Relaxed crystal structures

Co2NiB (I-4), relaxed in r2SCAN:
{"group": "I-4", "cell": {"a": 8.395, "c": 4.183}, "sites": [["Ni", "8g", 0.015, 0.14, 0.2398], ["Co", "8g", 0.092, 0.6002, 0.0137], ["Co", "8g", 0.1886, 0.7109, 0.5194], ["B", "8g", 0.022, 0.2075, 0.7402]]}

FeCo2Ni (I-4), relaxed in r2SCAN:
{"group": "I-4", "cell": {"a": 7.073, "c": 7.051}, "sites": [["Fe", "8g", 0.1285, 0.1292, 0.1289], ["Co", "8g", 0.1254, 0.1226, 0.6204], ["Ni", "8g", 0.6238, 0.123, 0.1241], ["Co", "8g", 0.1262, 0.6187, 0.1246]]}

Co2NiPd (I-4), relaxed in r2SCAN:
{"group": "I-4", "cell": {"a": 7.294, "c": 7.157}, "sites": [["Pd", "8g", 0.1322, 0.1311, 0.1334], ["Co", "8g", 0.1201, 0.1261, 0.6093], ["Ni", "8g", 0.6149, 0.1216, 0.1219], ["Co", "8g", 0.1184, 0.6174, 0.1252]]}

Co2NiPt (I-4), relaxed in r2SCAN:
{"group": "I-4", "cell": {"a": 7.282, "c": 7.25}, "sites": [["Pt", "8g", 0.1324, 0.1341, 0.134], ["Co", "8g", 0.1187, 0.125, 0.6116], ["Ni", "8g", 0.6184, 0.1219, 0.1232], ["Co", "8g", 0.1198, 0.6151, 0.1215]]}

Co2NiRh (I-4), relaxed in r2SCAN:
{"group": "I-4", "cell": {"a": 7.196, "c": 7.21}, "sites": [["Rh", "8g", 0.1307, 0.1319, 0.1308], ["Co", "8g", 0.1217, 0.1247, 0.6163], ["Ni", "8g", 0.6195, 0.1243, 0.1231], ["Co", "8g", 0.1225, 0.6182, 0.1241]]}

FeCoNi2 (I-4), relaxed in r2SCAN:
{"group": "I-4", "cell": {"a": 7.076, "c": 6.997}, "sites": [["Fe", "8g", 0.1299, 0.1319, 0.1277], ["Ni", "8g", 0.1244, 0.1232, 0.6237], ["Co", "8g", 0.6167, 0.1282, 0.1274], ["Ni", "8g", 0.1223, 0.6231, 0.1227]]}

FeCo2Pd (I-4), relaxed in r2SCAN:
{"group": "I-4", "cell": {"a": 7.305, "c": 7.378}, "sites": [["Pd", "8g", 0.1321, 0.1318, 0.1319], ["Co", "8g", 0.126, 0.114, 0.6179], ["Fe", "8g", 0.6219, 0.1303, 0.1199], ["Co", "8g", 0.1214, 0.6116, 0.124]]}

Co2PdPt (I-4), relaxed in r2SCAN:
{"group": "I-4", "cell": {"a": 7.434, "c": 7.671}, "sites": [["Pd", "8g", 0.1218, 0.1328, 0.1317], ["Co", "8g", 0.1189, 0.1134, 0.6153], ["Pt", "8g", 0.6219, 0.1351, 0.1176], ["Co", "8g", 0.121, 0.6118, 0.1323]]}
